Relaxed structures from a DFT study of Zn on Ru's site at the intrinsic stacking fault on (111) in Ru (Fm-3m)

They can include metastable forms, forms that only their symmetry keeps from distorting, and reference structures, such as a clean host or a free molecule. Many lattices were held, and may come from another functional. Learned potentials proposed many of the starting structures, and made any amorphous part.

A periodic cell with the fault and a point defect at one site (131 Ru and 1 Zn atoms), relaxed in r2SCAN:
132
Lattice="8.0307 -4.6366 0 0 9.2731 0 0 0 23.9451" pbc="T T T"
Ru 4.016 -2.319 0.042
Ru 6.692 -2.318 0.046
Ru 0.001 0 0.046
Ru 2.676 0 0.046
Ru 5.355 0 0.042
Ru 1.338 2.317 0.046
Ru 4.016 2.319 0.046
Ru 6.692 2.317 0.042
Ru -0.001 4.638 0.042
Ru 2.678 4.638 0.042
Ru 5.353 4.637 0.042
Ru 1.338 6.954 0.046
Ru 5.358 -3.09 2.226
Ru 1.338 -0.773 2.224
Ru 4.015 -0.772 2.231
Ru 6.693 -0.776 2.226
Ru 0 1.546 2.224
Ru 2.677 1.546 2.224
Ru 5.35 1.546 2.226
Ru 1.338 3.863 2.231
Ru 4.014 3.86 2.226
Ru 6.693 3.864 2.231
Ru 0.003 6.185 2.226
Ru 2.674 6.185 2.226
Ru 5.344 -1.54 4.408
Ru 8.029 -1.542 4.413
Ru 1.338 0.773 4.417
Ru 4.019 0.772 4.413
Ru 6.692 0.773 4.43
Ru 2.679 3.095 4.413
Ru 5.363 3.097 4.408
Ru 8.029 3.088 4.413
Ru 1.338 5.398 4.408
Ru 4.015 5.409 4.43
Ru 6.688 5.409 4.413
Ru 2.679 7.724 4.413
Ru 6.7 -2.323 6.617
Ru 0.007 0.004 6.589
Ru 2.67 0.004 6.589
Ru 5.361 -0.001 6.584
Ru 8.028 0.007 6.584
Ru 1.338 2.31 6.589
Ru 4.007 2.314 6.617
Ru 6.688 2.312 6.584
Ru 2.68 4.643 6.584
Ru 5.347 4.636 6.584
Ru 4.019 6.949 6.584
Ru 1.338 6.964 6.617
Ru 7.991 -3.068 8.74
Ru 2.716 1.568 8.74
Ru 1.338 8.455 8.74
Ru 5.364 -3.082 8.8
Ru 4.01 -0.77 8.813
Ru 6.689 -0.786 8.8
Ru 5.344 1.555 8.8
Ru 1.338 3.858 8.813
Ru 4.019 3.85 8.8
Ru 6.697 3.867 8.813
Ru 0.013 6.186 8.8
Ru 2.664 6.186 8.8
Zn 1.338 0.773 10.9
Ru 2.684 -1.548 10.965
Ru 5.355 -1.546 10.967
Ru 4.021 0.767 10.965
Ru 6.692 0.773 10.966
Ru 0.002 3.099 10.965
Ru 2.675 3.099 10.965
Ru 5.353 3.09 10.967
Ru 8.023 3.089 10.965
Ru 1.338 5.411 10.967
Ru 4.015 5.409 10.966
Ru 6.687 5.404 10.965
Ru 5.353 -3.09 13.074
Ru 1.338 -0.761 13.108
Ru 4.013 -0.771 13.072
Ru 6.691 -0.772 13.074
Ru 0.01 1.54 13.108
Ru 2.667 1.54 13.108
Ru 5.355 1.546 13.074
Ru 1.338 3.861 13.072
Ru 4.017 3.864 13.074
Ru 6.695 3.865 13.072
Ru 0 6.181 13.074
Ru 2.677 6.181 13.074
Ru 6.686 -3.845 15.242
Ru 5.36 -1.549 15.23
Ru 8.012 -1.55 15.242
Ru 1.338 0.773 15.222
Ru 4.021 0.791 15.242
Ru 6.692 0.773 15.239
Ru 2.696 3.087 15.242
Ru 5.347 3.087 15.23
Ru 1.338 5.417 15.23
Ru 4.015 5.409 15.239
Ru 0.013 7.713 15.242
Ru 2.664 7.713 15.242
Ru 4.014 -2.314 17.444
Ru 6.697 -2.321 17.438
Ru 5.349 -0.001 17.444
Ru 4.011 2.316 17.438
Ru 6.694 2.323 17.444
Ru 0.003 4.633 17.444
Ru 2.674 4.633 17.444
Ru 5.358 4.636 17.444
Ru 1.338 6.96 17.438
Ru 2.686 -0.005 17.451
Ru 1.338 2.329 17.451
Ru 8.022 4.631 17.451
Ru 1.338 -0.77 19.617
Ru 4.016 -0.773 19.615
Ru 6.692 -0.771 19.619
Ru 0.003 1.544 19.617
Ru 2.674 1.544 19.617
Ru 5.355 1.544 19.619
Ru 8.029 1.545 19.619
Ru 1.338 3.864 19.615
Ru 4.015 3.866 19.619
Ru 6.692 3.863 19.615
Ru 2.679 6.181 19.619
Ru 5.352 6.181 19.619
Ru 6.693 -3.863 21.804
Ru 2.676 -1.546 21.804
Ru 5.354 -1.546 21.808
Ru 1.338 0.773 21.802
Ru 4.015 0.773 21.804
Ru 6.692 0.773 21.804
Ru 0 3.09 21.804
Ru 2.677 3.09 21.804
Ru 5.353 3.091 21.808
Ru 1.338 5.41 21.808
Ru 4.015 5.409 21.804
Ru 0.001 7.728 21.804

A periodic cell with the fault and a point defect at one site (131 Ru and 1 Zn atoms), relaxed in r2SCAN:
132
Lattice="8.0307 -4.6366 0 0 9.2731 0 0 0 23.9451" pbc="T T T"
Ru 4.014 -2.317 0.041
Ru 6.694 -2.318 0.041
Ru 0.001 0.001 0.044
Ru 2.677 0 0.04
Ru 5.353 0.001 0.044
Ru 1.338 2.318 0.04
Ru 4.016 2.318 0.04
Ru 6.69 2.319 0.041
Ru 0 4.634 0.041
Ru 2.677 4.635 0.044
Ru 5.353 4.634 0.041
Ru 1.34 6.956 0.041
Ru 5.354 -3.091 2.241
Ru 8.029 -3.093 2.223
Ru 4.018 -0.773 2.223
Ru 6.686 -0.769 2.22
Ru 2.677 1.546 2.225
Ru 5.355 1.543 2.223
Ru 1.34 3.866 2.223
Ru 4.014 3.866 2.223
Ru 6.698 3.867 2.22
Ru 0 6.182 2.241
Ru 2.677 6.175 2.22
Ru 1.336 8.5 2.223
Ru 5.356 -1.553 4.411
Ru 2.677 -1.54 4.44
Ru 1.344 0.776 4.415
Ru 4.01 0.776 4.415
Ru 6.7 0.775 4.411
Ru 0.005 3.088 4.44
Ru 2.677 3.085 4.415
Ru 5.349 3.088 4.44
Ru 8.028 3.083 4.411
Ru 1.333 5.415 4.411
Ru 4.021 5.415 4.411
Ru 6.684 5.411 4.411
Ru 4.005 -2.312 6.59
Ru 6.703 -2.312 6.59
Ru 0.014 0.008 6.613
Ru 2.677 -0.027 6.556
Ru 5.34 0.008 6.613
Ru 1.315 2.332 6.556
Ru 4.039 2.332 6.556
Ru 6.682 2.325 6.59
Ru 0 4.624 6.59
Ru 2.677 4.621 6.613
Ru 5.354 4.624 6.59
Ru 1.349 6.961 6.59
Ru 5.354 -3.091 8.811
Ru 7.987 -3.102 8.799
Ru 4.046 -0.805 8.799
Ru 6.689 -0.771 8.803
Zn 2.677 1.546 8.753
Ru 5.397 1.535 8.799
Ru 1.326 3.907 8.799
Ru 4.028 3.907 8.799
Ru 6.696 3.866 8.803
Ru 0 6.182 8.811
Ru 2.677 6.178 8.803
Ru 1.308 8.468 8.799
Ru 2.677 -1.536 10.963
Ru 5.355 -1.547 10.971
Ru 1.346 0.777 10.985
Ru 4.008 0.777 10.985
Ru 6.694 0.772 10.971
Ru 0.008 3.086 10.963
Ru 2.677 3.083 10.985
Ru 5.346 3.086 10.963
Ru 8.029 3.09 10.971
Ru 1.338 5.411 10.971
Ru 4.016 5.411 10.971
Ru 6.69 5.409 10.971
Ru 5.354 -3.091 13.079
Ru 8.029 -3.093 13.077
Ru 4.018 -0.773 13.077
Ru 6.695 -0.774 13.066
Ru 2.677 1.546 13.083
Ru 5.355 1.543 13.077
Ru 1.34 3.866 13.077
Ru 4.014 3.866 13.077
Ru 6.69 3.862 13.066
Ru 0 6.182 13.079
Ru 2.677 6.185 13.066
Ru 1.336 8.5 13.077
Ru 2.677 -1.539 15.22
Ru 5.355 -1.544 15.24
Ru 1.334 0.77 15.238
Ru 4.02 0.77 15.238
Ru 6.691 0.771 15.24
Ru 0.006 3.088 15.22
Ru 2.677 3.097 15.238
Ru 5.348 3.088 15.22
Ru 8.03 3.093 15.24
Ru 1.34 5.409 15.24
Ru 4.013 5.409 15.24
Ru 6.693 5.408 15.24
Ru 4.017 -2.318 17.443
Ru 6.692 -2.32 17.443
Ru 2.677 0.003 17.443
Ru 5.357 -0.002 17.444
Ru 1.341 2.317 17.443
Ru 4.013 2.317 17.443
Ru 6.693 2.317 17.443
Ru 0.001 4.638 17.443
Ru 2.677 4.64 17.444
Ru 5.353 4.638 17.443
Ru 8.028 4.635 17.444
Ru 1.337 6.955 17.443
Ru 5.354 -3.091 19.607
Ru 1.34 -0.773 19.614
Ru 4.013 -0.773 19.614
Ru 6.694 -0.773 19.616
Ru 0.001 1.547 19.614
Ru 2.677 1.546 19.61
Ru 5.353 1.547 19.614
Ru 1.337 3.862 19.614
Ru 4.017 3.862 19.614
Ru 6.691 3.863 19.616
Ru 0 6.182 19.607
Ru 2.677 6.183 19.616
Ru 6.692 -3.864 21.802
Ru 5.354 -1.546 21.802
Ru 8.03 -1.545 21.805
Ru 1.338 0.772 21.804
Ru 4.016 0.772 21.804
Ru 6.693 0.773 21.802
Ru 2.677 3.092 21.804
Ru 5.355 3.092 21.805
Ru 1.338 5.41 21.802
Ru 4.016 5.41 21.802
Ru 0 7.727 21.802
Ru 2.677 7.726 21.805

A periodic cell with the fault and a point defect at one site (131 Ru and 1 Zn atoms), relaxed in r2SCAN:
132
Lattice="8.0307 -4.6366 0 0 9.2731 0 0 0 23.9451" pbc="T T T"
Ru 4.009 -2.315 0.036
Ru 6.693 -2.316 0.04
Ru 0 0 0.039
Ru 2.679 -0.001 0.04
Ru 1.338 2.32 0.04
Ru 4.022 2.322 0.036
Ru 6.69 2.318 0.04
Ru 0 4.629 0.036
Ru 5.352 4.635 0.04
Ru 1.341 6.954 0.04
Ru 5.354 0 0.054
Ru 2.677 4.637 0.054
Ru 1.334 -0.77 2.227
Ru 4.024 -0.773 2.22
Ru 6.688 -0.766 2.22
Ru 0 1.54 2.227
Ru 5.35 1.538 2.22
Ru 1.343 3.871 2.22
Ru 4.007 3.864 2.22
Ru 6.697 3.866 2.227
Ru 2.681 6.175 2.22
Ru 5.363 -3.096 2.253
Ru 2.668 1.54 2.253
Ru 0 6.192 2.253
Ru 6.67 -3.851 4.382
Ru 5.353 -1.554 4.416
Ru 2.663 -1.538 4.436
Ru 1.361 0.786 4.382
Ru 4.008 0.778 4.416
Ru 6.7 0.776 4.416
Ru 0 3.075 4.436
Ru 2.678 3.082 4.416
Ru 5.367 3.099 4.436
Ru 1.33 5.413 4.416
Ru 4.023 5.414 4.416
Ru 0 7.702 4.382
Ru 4.015 -2.318 6.592
Ru 6.67 -2.282 6.595
Zn 0 0 6.606
Ru 2.719 0.002 6.595
Ru 5.354 0 6.589
Ru 4.016 2.318 6.592
Ru 6.672 2.281 6.595
Ru 1.361 2.354 6.595
Ru 0 4.636 6.592
Ru 2.677 4.637 6.589
Ru 5.311 4.638 6.595
Ru 1.358 6.917 6.595
Ru 5.367 -3.098 8.792
Ru 1.365 -0.788 8.833
Ru 4.002 -0.777 8.805
Ru 6.702 -0.783 8.805
Ru 2.664 1.538 8.792
Ru 0 1.577 8.833
Ru 5.357 1.559 8.805
Ru 6.665 3.848 8.833
Ru 1.328 3.854 8.805
Ru 4.029 3.86 8.805
Ru 0 6.197 8.792
Ru 2.673 6.196 8.805
Ru 6.691 -3.863 10.966
Ru 2.675 -1.544 10.952
Ru 5.351 -1.546 10.968
Ru 1.34 0.773 10.966
Ru 4.016 0.775 10.968
Ru 6.694 0.771 10.968
Ru 0 3.089 10.952
Ru 2.68 3.09 10.968
Ru 5.356 3.092 10.952
Ru 1.337 5.407 10.968
Ru 4.015 5.412 10.968
Ru 0 7.726 10.966
Ru 5.355 -3.092 13.068
Ru 1.338 -0.773 13.074
Ru 4.014 -0.772 13.071
Ru 6.692 -0.774 13.071
Ru 0 1.545 13.074
Ru 2.676 1.545 13.068
Ru 5.355 1.546 13.071
Ru 1.338 3.863 13.071
Ru 4.017 3.864 13.071
Ru 6.693 3.864 13.074
Ru 0 6.183 13.068
Ru 2.676 6.183 13.071
Ru 6.696 -3.866 15.238
Ru 2.677 -1.546 15.23
Ru 5.35 -1.541 15.236
Ru 1.335 0.771 15.238
Ru 4.021 0.774 15.236
Ru 6.69 0.767 15.236
Ru 0 3.092 15.23
Ru 2.681 3.095 15.236
Ru 5.353 3.091 15.23
Ru 1.34 5.404 15.236
Ru 4.01 5.41 15.236
Ru 0 7.732 15.238
Ru 4.017 -2.319 17.44
Ru 6.691 -2.32 17.441
Ru 0 0 17.438
Ru 2.676 0.002 17.441
Ru 5.354 0 17.438
Ru 1.339 2.317 17.441
Ru 4.014 2.318 17.44
Ru 6.694 2.318 17.441
Ru 0 4.638 17.44
Ru 2.677 4.637 17.438
Ru 5.355 4.638 17.441
Ru 1.337 6.955 17.441
Ru 5.352 -3.09 19.612
Ru 1.339 -0.773 19.615
Ru 4.016 -0.773 19.613
Ru 6.692 -0.772 19.613
Ru 0 1.546 19.615
Ru 2.678 1.546 19.612
Ru 5.354 1.545 19.613
Ru 1.339 3.864 19.613
Ru 4.015 3.864 19.613
Ru 6.692 3.863 19.615
Ru 0 6.18 19.612
Ru 2.677 6.181 19.613
Ru 6.693 -3.864 21.801
Ru 2.678 -1.546 21.808
Ru 5.355 -1.548 21.802
Ru 1.338 0.772 21.801
Ru 4.013 0.773 21.802
Ru 6.694 0.775 21.802
Ru 0 3.092 21.808
Ru 2.676 3.089 21.802
Ru 5.353 3.091 21.808
Ru 1.337 5.411 21.802
Ru 4.018 5.41 21.802
Ru 0 7.728 21.801

A periodic cell with the fault and a point defect at one site (131 Ru and 1 Zn atoms), relaxed in r2SCAN:
132
Lattice="8.0307 -4.6366 0 0 9.2731 0 0 0 23.9451" pbc="T T T"
Ru 4.009 -2.314 0.039
Ru 6.699 -2.315 0.039
Ru 2.677 -0.028 0.008
Ru 1.314 2.332 0.008
Ru 4.04 2.332 0.008
Ru 6.685 2.322 0.039
Ru 0.001 4.629 0.039
Ru 5.353 4.629 0.039
Ru 1.345 6.959 0.039
Ru 0.013 0.008 0.057
Ru 5.341 0.008 0.057
Ru 2.677 4.621 0.057
Ru 5.354 -3.091 2.229
Ru 7.988 -3.091 2.228
Ru 4.037 -0.809 2.228
Ru 6.693 -0.773 2.229
Zn 2.677 1.546 2.229
Ru 5.396 1.545 2.228
Ru 1.317 3.901 2.228
Ru 4.036 3.901 2.228
Ru 6.692 3.863 2.229
Ru 0 6.182 2.229
Ru 2.677 6.183 2.229
Ru 1.317 8.464 2.228
Ru 6.7 -3.867 4.425
Ru 2.677 -1.531 4.408
Ru 5.353 -1.537 4.425
Ru 6.684 0.77 4.425
Ru 0.013 3.084 4.408
Ru 5.341 3.084 4.408
Ru 1.345 5.404 4.425
Ru 4.009 5.404 4.425
Ru 0.001 7.736 4.425
Ru 1.315 0.759 4.454
Ru 4.039 0.759 4.454
Ru 2.677 3.119 4.454
Ru 6.686 -2.316 6.6
Ru 0.007 0.004 6.573
Ru 2.677 0.004 6.594
Ru 5.346 0.004 6.573
Ru 8.025 0.004 6.6
Ru 1.342 2.316 6.594
Ru 4.012 2.316 6.594
Ru 6.698 2.321 6.6
Ru 2.677 4.628 6.573
Ru 5.359 4.64 6.6
Ru 1.338 6.948 6.6
Ru 4.016 6.948 6.6
Ru 5.354 -3.091 8.79
Ru 8.029 -3.089 8.806
Ru 4.014 -0.775 8.806
Ru 6.698 -0.776 8.809
Ru 2.677 1.546 8.806
Ru 5.355 1.547 8.806
Ru 1.336 3.864 8.806
Ru 4.018 3.864 8.806
Ru 6.686 3.86 8.809
Ru 0 6.182 8.79
Ru 2.677 6.189 8.809
Ru 1.339 8.498 8.806
Ru 6.692 -3.864 10.965
Ru 5.354 -1.546 10.965
Ru 8.03 -1.545 10.962
Ru 1.339 0.773 10.965
Ru 4.015 0.773 10.965
Ru 6.693 0.772 10.965
Ru 2.677 3.091 10.965
Ru 5.355 3.092 10.962
Ru 1.338 5.41 10.965
Ru 4.015 5.41 10.965
Ru -0.001 7.727 10.965
Ru 2.677 7.726 10.962
Ru 5.354 -3.091 13.07
Ru 1.339 -0.772 13.07
Ru 4.015 -0.772 13.07
Ru 6.692 -0.773 13.072
Ru 0.001 1.546 13.07
Ru 2.677 1.546 13.071
Ru 5.353 1.546 13.07
Ru 1.339 3.863 13.07
Ru 4.015 3.863 13.07
Ru 6.693 3.864 13.072
Ru 0 6.182 13.07
Ru 2.677 6.182 13.072
Ru 6.692 -3.863 15.233
Ru 5.353 -1.546 15.233
Ru 8.029 -1.544 15.234
Ru 1.338 0.772 15.235
Ru 4.016 0.772 15.235
Ru 6.692 0.773 15.233
Ru 2.677 3.092 15.235
Ru 5.356 3.092 15.234
Ru 1.338 5.409 15.233
Ru 4.016 5.409 15.233
Ru 0 7.727 15.233
Ru 2.677 7.725 15.234
Ru 4.014 -2.318 17.438
Ru 6.693 -2.318 17.438
Ru 0 0 17.443
Ru 2.677 0.001 17.438
Ru 5.354 0 17.443
Ru 1.339 2.318 17.438
Ru 4.015 2.318 17.438
Ru 6.691 2.319 17.438
Ru 0 4.635 17.438
Ru 2.677 4.637 17.443
Ru 5.354 4.635 17.438
Ru 1.34 6.955 17.438
Ru 5.354 -3.091 19.624
Ru 8.029 -3.092 19.61
Ru 4.017 -0.774 19.61
Ru 6.687 -0.77 19.606
Ru 2.677 1.546 19.609
Ru 5.355 1.545 19.61
Ru 1.338 3.865 19.61
Ru 4.016 3.865 19.61
Ru 6.698 3.867 19.606
Ru 0 6.182 19.624
Ru 2.677 6.176 19.606
Ru 1.337 8.499 19.61
Ru 5.359 -1.552 21.796
Ru 2.677 -1.535 21.827
Ru 1.343 0.776 21.804
Ru 4.01 0.776 21.804
Ru 6.701 0.772 21.796
Ru 0.009 3.086 21.827
Ru 2.677 3.085 21.804
Ru 5.345 3.086 21.827
Ru 8.026 3.084 21.796
Ru 1.335 5.417 21.796
Ru 4.019 5.417 21.796
Ru 6.684 5.409 21.796

A periodic cell with the fault and a point defect at one site (131 Ru and 1 Zn atoms), relaxed in r2SCAN:
132
Lattice="8.0307 -4.6366 0 0 9.2731 0 0 0 23.9451" pbc="T T T"
Ru 4.015 -2.318 0.044
Ru 6.672 -2.284 0.044
Zn 0 0 0.044
Ru 2.717 0 0.044
Ru 5.354 0 0.044
Ru 4.015 2.318 0.044
Ru 6.672 2.284 0.044
Ru 1.358 2.353 0.044
Ru 0 4.637 0.044
Ru 2.677 4.637 0.044
Ru 5.314 4.637 0.044
Ru 1.358 6.92 0.044
Ru 5.367 -3.099 2.218
Ru 4.005 -0.778 2.235
Ru 6.702 -0.779 2.235
Ru 2.664 1.538 2.218
Ru 5.355 1.557 2.235
Ru 1.329 3.857 2.235
Ru 4.026 3.859 2.235
Ru 0 6.197 2.218
Ru 2.676 6.194 2.235
Ru 1.365 -0.788 2.266
Ru 0 1.576 2.266
Ru 6.666 3.848 2.266
Ru 6.699 -3.868 4.423
Ru 2.667 -1.54 4.403
Ru 5.35 -1.538 4.429
Ru 1.332 0.769 4.423
Ru 4.024 0.773 4.429
Ru 6.688 0.765 4.429
Ru 0 3.08 4.403
Ru 2.681 3.099 4.429
Ru 5.363 3.097 4.403
Ru 1.343 5.402 4.429
Ru 4.007 5.409 4.429
Ru 0 7.735 4.423
Ru 4.02 -2.321 6.603
Ru 6.69 -2.317 6.6
Ru 0 0 6.598
Ru 2.679 0.001 6.6
Ru 5.354 0 6.584
Ru 1.34 2.32 6.6
Ru 4.01 2.315 6.603
Ru 6.692 2.316 6.6
Ru 0 4.642 6.603
Ru 2.677 4.637 6.584
Ru 5.352 4.638 6.6
Ru 1.339 6.952 6.6
Ru 5.355 -3.092 8.8
Ru 1.339 -0.773 8.804
Ru 4.013 -0.774 8.804
Ru 6.694 -0.774 8.804
Ru 0 1.546 8.804
Ru 2.676 1.545 8.8
Ru 5.354 1.548 8.804
Ru 1.336 3.862 8.804
Ru 4.018 3.863 8.804
Ru 6.692 3.864 8.804
Ru 0 6.184 8.8
Ru 2.676 6.185 8.804
Ru 6.692 -3.863 10.963
Ru 2.677 -1.546 10.962
Ru 5.354 -1.546 10.965
Ru 1.339 0.773 10.963
Ru 4.015 0.772 10.965
Ru 6.692 0.773 10.965
Ru 0 3.091 10.962
Ru 2.676 3.091 10.965
Ru 5.354 3.091 10.962
Ru 1.339 5.41 10.965
Ru 4.016 5.409 10.965
Ru 0 7.727 10.963
Ru 5.354 -3.091 13.072
Ru 1.339 -0.773 13.07
Ru 4.015 -0.772 13.069
Ru 6.692 -0.773 13.069
Ru 0 1.546 13.07
Ru 2.677 1.546 13.072
Ru 5.354 1.546 13.069
Ru 1.339 3.863 13.069
Ru 4.016 3.864 13.069
Ru 6.692 3.863 13.07
Ru 0 6.182 13.072
Ru 2.676 6.182 13.069
Ru 6.692 -3.864 15.23
Ru 2.676 -1.545 15.234
Ru 5.354 -1.548 15.23
Ru 1.339 0.773 15.23
Ru 4.013 0.774 15.23
Ru 6.694 0.774 15.23
Ru 0 3.089 15.234
Ru 2.676 3.088 15.23
Ru 5.355 3.092 15.234
Ru 1.336 5.411 15.23
Ru 4.018 5.41 15.23
Ru 0 7.727 15.23
Ru 4.01 -2.315 17.431
Ru 6.692 -2.316 17.434
Ru 0 0 17.436
Ru 2.679 -0.001 17.434
Ru 5.354 0 17.449
Ru 1.339 2.321 17.434
Ru 4.02 2.321 17.431
Ru 6.69 2.317 17.434
Ru 0 4.631 17.431
Ru 2.677 4.637 17.449
Ru 5.352 4.636 17.434
Ru 1.34 6.953 17.434
Ru 5.363 -3.097 19.631
Ru 1.332 -0.769 19.611
Ru 4.024 -0.773 19.605
Ru 6.688 -0.765 19.605
Ru 0 1.538 19.611
Ru 2.667 1.54 19.631
Ru 5.35 1.538 19.605
Ru 1.343 3.871 19.605
Ru 4.007 3.864 19.605
Ru 6.699 3.868 19.611
Ru 0 6.193 19.631
Ru 2.681 6.174 19.605
Ru 6.666 -3.848 21.768
Ru 5.355 -1.557 21.799
Ru 2.664 -1.538 21.816
Ru 1.365 0.788 21.768
Ru 4.005 0.778 21.799
Ru 6.702 0.779 21.799
Ru 0 3.076 21.816
Ru 2.676 3.08 21.799
Ru 5.367 3.099 21.816
Ru 1.329 5.416 21.799
Ru 4.026 5.414 21.799
Ru 0 7.697 21.768
